Relaxed structures from a DFT study of Ge on C's site in C (Fd-3m)

They can include metastable forms and reference structures, such as a clean host or a free molecule. Learned potentials proposed many of the starting structures, and made any amorphous part.

A periodic cell (C255Ge), relaxed in HSE06:
256
Lattice="-7.0907 7.0907 7.0907 7.0907 -7.0907 7.0907 7.0907 7.0907 -7.0907" pbc="T T T"
C 7.09 7.082 -7.082
C 6.205 6.2 -6.2
C 7.089 5.316 -5.316
C 5.319 7.09 -5.317
C 6.204 4.432 -4.432
C 9.741 4.432 -4.431
C 4.434 6.205 -4.432
C 7.974 6.205 -4.431
C 3.55 3.543 -3.543
C 7.089 3.547 -3.547
C 10.625 3.546 -3.546
C 5.319 5.316 -3.547
C 8.857 5.32 -3.543
C 3.549 7.093 -3.548
C 7.088 7.09 -3.546
C 2.672 2.652 -2.652
C 6.205 2.663 -2.663
C 9.745 2.659 -2.659
C 4.434 4.431 -2.658
C 7.974 4.432 -2.659
C 2.662 6.204 -2.659
C 6.203 6.2 -2.663
C 4.432 7.974 -2.663
C 3.552 1.769 -1.769
C 7.09 1.781 -1.781
C 10.637 1.774 -1.774
C 5.319 3.546 -1.773
C 8.859 3.548 -1.771
C 3.549 5.316 -1.771
C 7.088 5.317 -1.773
C 5.318 7.082 -1.781
C 3.541 8.86 -1.78
C 1.803 3.543 -1.741
C 2.661 0.883 -0.883
C 6.207 0.902 -0.902
C 9.752 0.889 -0.889
C 13.298 0.87 -0.87
C 0.892 2.652 -0.872
C 4.435 2.66 -0.884
C 7.976 2.663 -0.889
C 2.674 4.429 -0.87
C 6.204 4.432 -0.886
C 9.733 4.435 -0.87
C 0.886 6.204 -0.882
C 4.432 6.2 -0.889
C 7.972 6.204 -0.884
C 2.655 7.974 -0.889
C 6.201 7.961 -0.902
C 4.424 9.743 -0.9
C 2.642 11.519 -0.902
C 0.885 13.291 -0.884
C 3.546 -0.002 0.002
C 7.092 0.031 -0.031
C 10.643 0.004 -0.004
C 1.776 1.769 0.008
C 5.32 1.777 -0.002
C 8.867 1.78 -0.004
C 0.001 3.543 0.006
C 3.554 3.546 0.009
C 7.09 3.547 0
C 1.774 5.316 0.004
C 5.318 5.316 0
C 8.854 5.318 0.009
C -0.003 7.093 0.004
C 3.541 7.083 -0.004
C 7.088 7.087 -0.002
C 5.316 8.832 -0.031
C 1.765 8.86 -0.004
C 3.514 10.634 -0.031
C 1.768 12.406 -0.002
C 6.221 -0.844 0.845
C 2.655 -0.886 0.887
C 9.763 -0.88 0.88
C 0.885 0.884 0.891
C 4.431 0.89 0.887
C 7.983 0.9 0.88
C 11.526 0.889 0.887
C -0.886 2.659 0.889
C 2.661 2.66 0.891
C 6.205 2.662 0.886
C 9.752 2.663 0.887
C 0.886 4.431 0.889
C 4.435 4.431 0.891
C 7.972 4.433 0.891
C -0.888 6.205 0.889
C 2.656 6.2 0.887
C 6.203 6.202 0.886
C 0.882 7.974 0.887
C 4.424 7.963 0.88
C 2.645 9.743 0.88
C -0.888 9.754 0.891
C 0.883 11.522 0.886
C 7.224 -1.639 1.639
C 3.534 -1.773 1.774
C 10.641 -1.771 1.771
C 1.768 0.002 1.775
C 5.318 0.011 1.774
C 8.894 0.031 1.771
C -0.001 1.773 1.775
C 3.543 1.777 1.775
C 7.092 1.778 1.771
C 10.644 1.781 1.773
C -1.772 3.547 1.774
C 1.772 3.546 1.775
C 5.319 3.547 1.775
C 8.863 3.547 1.773
C -0.002 5.316 1.774
C 3.545 5.316 1.773
C 7.088 5.317 1.775
C -1.773 7.09 1.775
C 1.763 7.082 1.773
C 5.315 7.085 1.771
C 3.514 8.832 1.771
C -0.002 8.864 1.773
C -1.772 10.638 1.775
C 1.766 10.634 1.771
C 8.018 -0.844 2.642
C 4.389 9.708 2.642
Ge 6.204 -2.659 2.659
C 9.757 -2.659 2.659
C 4.389 -0.845 2.677
C -0.887 0.886 2.659
C 2.642 0.902 2.662
C 6.204 0.894 2.659
C 9.765 0.902 2.656
C -2.656 2.663 2.658
C 0.882 2.663 2.66
C 4.431 2.662 2.66
C 7.977 2.662 2.658
C -0.887 4.432 2.659
C 2.658 4.432 2.659
C 6.204 4.432 2.659
C -2.656 6.2 2.66
C 0.882 6.2 2.658
C 4.431 6.202 2.658
C 7.977 6.202 2.66
C -0.887 7.977 2.659
C 2.642 7.961 2.656
C 6.204 7.969 2.659
C -2.657 9.749 2.66
C 0.883 9.749 2.658
C 8.874 -1.773 3.545
C 3.514 0.031 3.548
C 7.089 0.011 3.545
C -1.773 1.773 3.544
C 1.763 1.781 3.545
C 5.315 1.778 3.548
C 8.865 1.777 3.543
C -0.002 3.547 3.544
C 3.545 3.547 3.545
C 7.088 3.547 3.544
C -1.772 5.316 3.544
C 1.772 5.317 3.544
C 5.319 5.317 3.544
C 8.863 5.316 3.545
C -3.537 7.082 3.545
C -0.001 7.091 3.544
C 3.543 7.087 3.543
C 7.092 7.085 3.548
C -1.772 8.864 3.545
C 1.768 8.861 3.543
C 5.318 8.852 3.545
C 7.224 -3.679 3.679
C 5.184 -1.639 3.679
C 2.645 -0.88 4.439
C 0.882 0.889 4.431
C 4.424 0.9 4.439
C 7.976 0.89 4.432
C -0.888 2.659 4.429
C 2.656 2.663 4.431
C 6.203 2.662 4.432
C 9.747 2.66 4.428
C -2.66 4.431 4.429
C 0.886 4.432 4.429
C 4.435 4.433 4.428
C 7.972 4.431 4.428
C -4.43 6.2 4.431
C -0.886 6.205 4.429
C 2.661 6.204 4.428
C 6.205 6.202 4.432
C -2.656 7.974 4.431
C 0.885 7.98 4.428
C 4.431 7.973 4.432
C 6.221 -4.474 4.474
C 8.018 -2.676 4.474
C 4.389 -2.642 4.474
C 6.186 -0.845 4.474
C 7.092 -5.349 5.349
C 5.318 -3.545 5.329
C 3.514 -1.771 5.349
C 7.089 -1.773 5.329
C 1.765 0.004 5.322
C 5.316 0.031 5.349
C 8.861 -0.002 5.317
C -0.003 1.771 5.314
C 3.541 1.78 5.322
C 7.088 1.777 5.32
C -1.775 3.543 5.313
C 1.774 3.548 5.314
C 5.318 3.547 5.318
C 8.854 3.546 5.309
C -3.548 5.316 5.314
C 0.001 5.32 5.313
C 3.554 5.318 5.309
C 7.09 5.316 5.318
C -5.315 7.083 5.322
C -1.771 7.093 5.314
C 1.776 7.094 5.311
C 5.32 7.087 5.32
C 4.431 -4.432 6.208
C 6.204 -2.659 6.212
C 4.424 -0.88 6.218
C 2.656 0.889 6.208
C 6.201 0.902 6.221
C 0.886 2.659 6.201
C 4.432 2.663 6.207
C 7.972 2.66 6.202
C -0.887 4.432 6.197
C 2.674 4.435 6.189
C 6.204 4.432 6.205
C -2.66 6.204 6.201
C 0.892 6.211 6.191
C 4.435 6.204 6.202
C 5.32 -5.32 7.095
C 3.543 -3.543 7.095
C 5.315 -1.771 7.097
C 3.541 0.004 7.098
C 1.771 1.774 7.092
C 5.318 1.781 7.1
C -0.001 3.546 7.08
C 3.549 3.548 7.089
C 7.088 3.546 7.091
C -1.773 5.317 7.08
C 1.803 5.32 7.06
C 5.319 5.317 7.091
C -0.904 2.617 7.935
C -2.702 4.414 7.935
C 0.928 4.449 7.935
C 4.431 -2.658 7.98
C 2.656 -0.887 7.981
C 0.886 0.883 7.977
C 4.432 0.889 7.981
C 2.662 2.659 7.977
C 4.434 4.432 7.977
C -1.907 3.412 8.73
C 3.545 -1.773 8.865
C 1.774 -0.004 8.866
C -0.001 1.762 8.864
C 3.549 1.771 8.866
C 1.783 3.546 8.864
C 2.658 -2.659 9.75
C 2.674 0.87 9.753
C 0.928 2.617 9.767
C 3.545 -3.545 10.635
C 1.803 1.742 10.638
C 0.893 0.873 11.529

A periodic cell (C255Ge), relaxed in DD-r2SCAN (17.3% exact exchange):
256
Lattice="-7.0916 7.0916 7.0916 7.0916 -7.0916 7.0916 7.0916 7.0916 -7.0916" pbc="T T T"
C 7.09 7.083 -7.082
C 6.205 6.201 -6.201
C 7.089 5.317 -5.317
C 5.319 7.091 -5.318
C 6.204 4.432 -4.432
C 9.742 4.432 -4.432
C 4.434 6.206 -4.433
C 7.974 6.205 -4.431
C 3.551 3.544 -3.543
C 7.089 3.547 -3.547
C 10.625 3.546 -3.546
C 5.319 5.317 -3.547
C 8.857 5.321 -3.543
C 3.549 7.094 -3.548
C 7.089 7.091 -3.546
C 2.672 2.653 -2.652
C 6.205 2.663 -2.663
C 9.746 2.659 -2.659
C 4.434 4.431 -2.659
C 7.974 4.433 -2.659
C 2.662 6.205 -2.659
C 6.203 6.201 -2.663
C 4.432 7.976 -2.663
C 3.552 1.769 -1.769
C 7.09 1.782 -1.781
C 10.638 1.774 -1.774
C 5.319 3.546 -1.773
C 8.859 3.548 -1.77
C 3.549 5.316 -1.77
C 7.089 5.318 -1.773
C 5.318 7.083 -1.781
C 3.541 8.861 -1.78
C 1.802 3.544 -1.742
C 2.661 0.883 -0.883
C 6.207 0.902 -0.902
C 9.753 0.889 -0.889
C 13.299 0.871 -0.87
C 0.892 2.653 -0.872
C 4.435 2.66 -0.883
C 7.976 2.663 -0.888
C 2.674 4.429 -0.87
C 6.204 4.432 -0.886
C 9.734 4.435 -0.87
C 0.885 6.205 -0.882
C 4.432 6.201 -0.889
C 7.973 6.205 -0.883
C 2.655 7.975 -0.889
C 6.201 7.962 -0.902
C 4.424 9.744 -0.9
C 2.643 11.521 -0.902
C 0.885 13.293 -0.883
C 3.546 -0.002 0.002
C 7.092 0.031 -0.03
C 10.644 0.004 -0.003
C 1.776 1.769 0.008
C 5.32 1.777 -0.001
C 8.867 1.78 -0.003
C 0.001 3.544 0.006
C 3.553 3.546 0.009
C 7.09 3.547 0.001
C 1.774 5.316 0.005
C 5.318 5.317 0.001
C 8.855 5.318 0.009
C -0.003 7.094 0.005
C 3.541 7.084 -0.003
C 7.088 7.088 -0.001
C 5.316 8.834 -0.03
C 1.764 8.861 -0.003
C 3.514 10.636 -0.03
C 1.768 12.408 -0.001
C 6.222 -0.845 0.846
C 2.654 -0.887 0.887
C 9.764 -0.88 0.88
C 0.885 0.884 0.891
C 4.431 0.89 0.887
C 7.984 0.9 0.88
C 11.527 0.889 0.888
C -0.887 2.659 0.89
C 2.661 2.66 0.891
C 6.205 2.662 0.887
C 9.752 2.663 0.888
C 0.886 4.431 0.89
C 4.435 4.431 0.891
C 7.973 4.433 0.891
C -0.888 6.206 0.89
C 2.656 6.201 0.888
C 6.203 6.202 0.887
C 0.881 7.976 0.888
C 4.424 7.964 0.88
C 2.644 9.744 0.88
C -0.889 9.755 0.891
C 0.883 11.523 0.887
C 7.222 -1.642 1.642
C 3.533 -1.774 1.774
C 10.642 -1.771 1.771
C 1.768 0.002 1.776
C 5.318 0.011 1.774
C 8.894 0.031 1.772
C -0.002 1.773 1.775
C 3.543 1.777 1.776
C 7.093 1.779 1.771
C 10.645 1.782 1.774
C -1.772 3.547 1.775
C 1.772 3.546 1.775
C 5.319 3.547 1.775
C 8.863 3.548 1.774
C -0.003 5.317 1.775
C 3.545 5.317 1.774
C 7.089 5.317 1.775
C -1.773 7.091 1.775
C 1.763 7.083 1.774
C 5.315 7.086 1.771
C 3.514 8.834 1.772
C -0.003 8.865 1.774
C -1.773 10.639 1.775
C 1.766 10.635 1.771
C 8.018 -0.845 2.642
C 4.39 9.71 2.642
Ge 6.204 -2.659 2.66
C 9.758 -2.659 2.66
C 4.39 -0.845 2.678
C -0.888 0.886 2.66
C 2.643 0.902 2.663
C 6.204 0.894 2.66
C 9.766 0.902 2.657
C -2.657 2.663 2.659
C 0.881 2.663 2.661
C 4.431 2.662 2.661
C 7.977 2.662 2.659
C -0.888 4.432 2.66
C 2.658 4.432 2.66
C 6.204 4.432 2.66
C -2.657 6.201 2.661
C 0.881 6.201 2.659
C 4.431 6.202 2.659
C 7.977 6.202 2.661
C -0.888 7.978 2.66
C 2.643 7.962 2.657
C 6.204 7.97 2.66
C -2.658 9.751 2.661
C 0.883 9.751 2.659
C 8.875 -1.774 3.546
C 3.514 0.031 3.548
C 7.09 0.011 3.546
C -1.774 1.773 3.545
C 1.763 1.782 3.546
C 5.315 1.779 3.548
C 8.865 1.777 3.544
C -0.003 3.547 3.545
C 3.545 3.547 3.546
C 7.089 3.547 3.545
C -1.772 5.317 3.545
C 1.772 5.318 3.545
C 5.319 5.317 3.545
C 8.863 5.317 3.546
C -3.538 7.083 3.546
C -0.002 7.091 3.545
C 3.543 7.088 3.544
C 7.093 7.086 3.548
C -1.772 8.865 3.546
C 1.768 8.863 3.544
C 5.318 8.853 3.546
C 7.222 -3.677 3.677
C 5.186 -1.642 3.678
C 2.644 -0.88 4.44
C 0.881 0.889 4.432
C 4.424 0.9 4.44
C 7.977 0.89 4.433
C -0.888 2.659 4.43
C 2.656 2.663 4.432
C 6.203 2.662 4.433
C 9.747 2.66 4.429
C -2.661 4.431 4.43
C 0.886 4.433 4.43
C 4.435 4.433 4.429
C 7.973 4.431 4.429
C -4.431 6.201 4.432
C -0.887 6.205 4.43
C 2.661 6.205 4.429
C 6.205 6.202 4.433
C -2.656 7.976 4.432
C 0.885 7.981 4.429
C 4.431 7.974 4.433
C 6.222 -4.474 4.474
C 8.018 -2.677 4.474
C 4.39 -2.641 4.474
C 6.186 -0.845 4.474
C 7.092 -5.349 5.35
C 5.318 -3.545 5.33
C 3.514 -1.771 5.35
C 7.09 -1.774 5.33
C 1.764 0.004 5.323
C 5.316 0.031 5.35
C 8.862 -0.002 5.318
C -0.003 1.771 5.315
C 3.541 1.78 5.323
C 7.088 1.777 5.321
C -1.776 3.544 5.313
C 1.774 3.548 5.315
C 5.318 3.548 5.319
C 8.855 3.546 5.311
C -3.549 5.316 5.315
C 0.001 5.321 5.313
C 3.553 5.318 5.311
C 7.09 5.317 5.319
C -5.316 7.084 5.323
C -1.772 7.094 5.315
C 1.776 7.095 5.312
C 5.32 7.088 5.321
C 4.431 -4.432 6.209
C 6.204 -2.659 6.214
C 4.424 -0.88 6.219
C 2.655 0.889 6.209
C 6.201 0.902 6.221
C 0.885 2.659 6.202
C 4.432 2.663 6.208
C 7.973 2.66 6.203
C -0.888 4.432 6.198
C 2.674 4.435 6.19
C 6.204 4.432 6.206
C -2.66 6.205 6.202
C 0.892 6.212 6.192
C 4.435 6.205 6.203
C 5.32 -5.321 7.096
C 3.543 -3.543 7.096
C 5.315 -1.771 7.098
C 3.541 0.004 7.1
C 1.77 1.774 7.094
C 5.318 1.782 7.101
C -0.002 3.546 7.081
C 3.549 3.548 7.09
C 7.089 3.546 7.092
C -1.773 5.318 7.081
C 1.802 5.32 7.062
C 5.319 5.318 7.092
C -0.906 2.618 7.937
C -2.702 4.414 7.937
C 0.927 4.45 7.937
C 4.431 -2.659 7.981
C 2.656 -0.887 7.983
C 0.885 0.883 7.979
C 4.432 0.889 7.983
C 2.662 2.659 7.979
C 4.434 4.433 7.978
C -1.905 3.415 8.734
C 3.545 -1.773 8.867
C 1.774 -0.004 8.867
C -0.002 1.762 8.866
C 3.549 1.771 8.867
C 1.783 3.547 8.866
C 2.658 -2.659 9.752
C 2.674 0.871 9.755
C 0.927 2.618 9.769
C 3.545 -3.545 10.636
C 1.802 1.742 10.64
C 0.892 0.873 11.531

A periodic cell (C255Ge), relaxed in r2SCAN:
256
Lattice="-7.1201 7.1201 7.1201 7.1201 -7.1201 7.1201 7.1201 7.1201 -7.1201" pbc="T T T"
C 7.119 7.111 -7.111
C 6.23 6.226 -6.226
C 7.118 5.338 -5.338
C 5.341 7.12 -5.339
C 4.452 6.23 -4.45
C 6.229 4.45 -4.45
C 9.781 4.45 -4.45
C 8.006 6.23 -4.449
C 3.565 3.558 -3.557
C 7.118 3.562 -3.561
C 10.667 3.561 -3.56
C 5.34 5.338 -3.561
C 8.893 5.342 -3.557
C 3.563 7.122 -3.562
C 7.117 7.12 -3.56
C 2.683 2.663 -2.663
C 6.23 2.674 -2.673
C 9.785 2.67 -2.67
C 4.452 4.449 -2.669
C 8.006 4.451 -2.669
C 2.673 6.23 -2.67
C 6.228 6.226 -2.673
C 4.449 8.007 -2.674
C 3.567 1.776 -1.776
C 7.119 1.789 -1.788
C 10.681 1.782 -1.781
C 5.341 3.561 -1.78
C 8.895 3.562 -1.778
C 3.563 5.338 -1.778
C 7.117 5.339 -1.78
C 5.339 7.111 -1.788
C 3.555 8.896 -1.787
C 1.81 3.558 -1.749
C 2.672 0.887 -0.886
C 6.232 0.906 -0.905
C 9.792 0.893 -0.892
C 13.352 0.874 -0.874
C 0.896 2.663 -0.875
C 4.453 2.67 -0.887
C 8.008 2.674 -0.892
C 2.685 4.447 -0.874
C 6.229 4.45 -0.889
C 9.773 4.453 -0.874
C 0.889 6.23 -0.886
C 4.449 6.226 -0.892
C 8.005 6.23 -0.887
C 2.666 8.007 -0.893
C 6.225 7.994 -0.905
C 4.442 9.783 -0.904
C 2.653 11.567 -0.905
C 0.888 13.346 -0.887
C 3.561 -0.002 0.002
C 7.121 0.031 -0.03
C 10.687 0.004 -0.003
C 1.783 1.776 0.008
C 5.341 1.784 -0.001
C 8.903 1.788 -0.003
C 0.001 3.558 0.007
C 3.568 3.56 0.009
C 7.118 3.562 0.001
C 1.781 5.338 0.005
C 5.339 5.338 0.001
C 8.89 5.34 0.009
C -0.004 7.122 0.005
C 3.555 7.112 -0.003
C 7.117 7.116 -0.001
C 1.771 8.896 -0.003
C 5.337 8.869 -0.03
C 3.528 10.678 -0.03
C 1.775 12.458 -0.001
C 6.247 -0.849 0.849
C 2.665 -0.89 0.891
C 9.803 -0.883 0.884
C 0.888 0.887 0.895
C 4.449 0.894 0.891
C 8.016 0.904 0.884
C 11.573 0.893 0.891
C -0.89 2.67 0.893
C 2.672 2.67 0.895
C 6.23 2.673 0.89
C 9.792 2.674 0.891
C 0.889 4.449 0.893
C 4.453 4.449 0.894
C 8.005 4.451 0.894
C -0.892 6.23 0.893
C 2.666 6.226 0.891
C 6.228 6.227 0.89
C 0.885 8.007 0.891
C 4.442 7.996 0.884
C -0.892 9.794 0.894
C 2.655 9.783 0.884
C 0.886 11.569 0.89
C 7.25 -1.649 1.649
C 3.547 -1.781 1.781
C 10.685 -1.778 1.778
C 1.775 0.002 1.783
C 5.34 0.012 1.781
C 8.93 0.031 1.779
C -0.002 1.78 1.782
C 3.557 1.784 1.783
C 7.121 1.786 1.778
C 10.688 1.789 1.781
C -1.78 3.562 1.782
C 1.779 3.561 1.782
C 5.34 3.561 1.782
C 8.899 3.562 1.781
C -0.003 5.338 1.782
C 3.559 5.338 1.781
C 7.117 5.339 1.782
C -1.781 7.12 1.782
C 1.77 7.111 1.781
C 5.337 7.114 1.778
C -0.003 8.9 1.781
C 3.528 8.869 1.779
C -1.78 10.682 1.782
C 1.773 10.678 1.778
Ge 6.229 -2.67 2.671
C 9.797 -2.67 2.671
C 4.408 -0.849 2.689
C 8.05 -0.849 2.652
C -0.891 0.89 2.671
C 2.653 0.906 2.674
C 6.229 0.898 2.671
C 9.805 0.906 2.667
C -2.667 2.674 2.67
C 0.885 2.674 2.672
C 4.449 2.673 2.671
C 8.009 2.673 2.67
C -0.891 4.45 2.671
C 2.669 4.45 2.671
C 6.229 4.45 2.671
C -2.667 6.226 2.672
C 0.885 6.226 2.67
C 4.449 6.227 2.67
C 8.009 6.227 2.671
C -0.891 8.01 2.671
C 2.653 7.994 2.667
C 6.229 8.002 2.671
C 4.408 9.749 2.652
C -2.668 9.79 2.671
C 0.886 9.79 2.67
C 8.91 -1.781 3.56
C 3.528 0.031 3.562
C 7.118 0.012 3.56
C -1.781 1.78 3.559
C 1.77 1.789 3.56
C 5.337 1.786 3.563
C 8.901 1.784 3.558
C -0.003 3.562 3.559
C 3.559 3.562 3.56
C 7.117 3.561 3.559
C -1.78 5.338 3.559
C 1.779 5.34 3.559
C 5.341 5.339 3.559
C 8.899 5.338 3.56
C -3.552 7.111 3.56
C -0.002 7.12 3.559
C 3.557 7.116 3.558
C 7.121 7.114 3.563
C -1.779 8.9 3.56
C 1.775 8.898 3.558
C 5.34 8.889 3.56
C 7.25 -3.691 3.692
C 5.208 -1.649 3.692
C -0.892 2.67 4.448
C 9.786 2.671 4.446
C -2.672 4.449 4.448
C 8.005 4.449 4.447
C 0.889 4.451 4.448
C 4.453 4.451 4.447
C -0.89 6.23 4.448
C 2.672 6.23 4.446
C 0.888 8.013 4.446
C 6.247 -4.491 4.492
C 4.408 -2.652 4.492
C 8.05 -2.689 4.492
C 2.655 -0.883 4.457
C 6.21 -0.849 4.492
C 0.885 0.893 4.45
C 4.442 0.904 4.457
C 8.009 0.894 4.45
C 2.666 2.674 4.45
C 6.228 2.673 4.451
C -4.449 6.226 4.45
C 6.23 6.227 4.451
C -2.667 8.007 4.45
C 4.449 8.006 4.45
C 1.771 0.004 5.344
C 8.897 -0.002 5.339
C -0.003 1.778 5.336
C 3.555 1.788 5.344
C 7.117 1.784 5.343
C -1.783 3.558 5.334
C 1.781 3.562 5.336
C 5.339 3.562 5.34
C 8.89 3.56 5.332
C -3.563 5.338 5.336
C 0.001 5.342 5.334
C 3.568 5.34 5.332
C 7.118 5.338 5.34
C -5.337 7.112 5.344
C -1.779 7.122 5.336
C 1.783 7.124 5.333
C 5.341 7.116 5.343
C 7.121 -5.371 5.371
C 5.34 -3.559 5.352
C 3.528 -1.778 5.371
C 7.118 -1.781 5.352
C 5.337 0.031 5.371
C 4.449 -4.45 6.234
C 6.229 -2.67 6.239
C 4.442 -0.883 6.245
C 2.666 0.893 6.234
C 6.225 0.906 6.246
C 0.889 2.67 6.227
C 4.449 2.674 6.233
C 8.005 2.67 6.228
C -0.891 4.45 6.223
C 2.685 4.453 6.215
C 6.229 4.45 6.231
C -2.671 6.23 6.227
C 0.896 6.237 6.216
C 4.453 6.23 6.228
C 5.341 -5.342 7.125
C 3.557 -3.558 7.125
C 5.337 -1.778 7.127
C 3.555 0.004 7.128
C 1.777 1.782 7.122
C 5.339 1.789 7.129
C -0.002 3.561 7.109
C 3.563 3.562 7.119
C 7.117 3.561 7.121
C -1.78 5.339 7.109
C 1.81 5.342 7.09
C 5.341 5.34 7.121
C 4.449 -2.669 8.013
C 2.666 -0.891 8.015
C 0.889 0.886 8.011
C 4.449 0.893 8.015
C -0.91 2.629 7.969
C 2.673 2.67 8.011
C -2.713 4.431 7.969
C 0.93 4.469 7.969
C 4.452 4.451 8.01
C -1.912 3.429 8.769
C 3.559 -1.781 8.902
C 1.781 -0.004 8.903
C -0.002 1.768 8.901
C 3.563 1.778 8.903
C 1.79 3.561 8.901
C 2.669 -2.67 9.791
C 2.685 0.874 9.794
C 0.93 2.629 9.809
C 3.559 -3.56 10.679
C 1.81 1.749 10.682
C 0.896 0.876 11.578
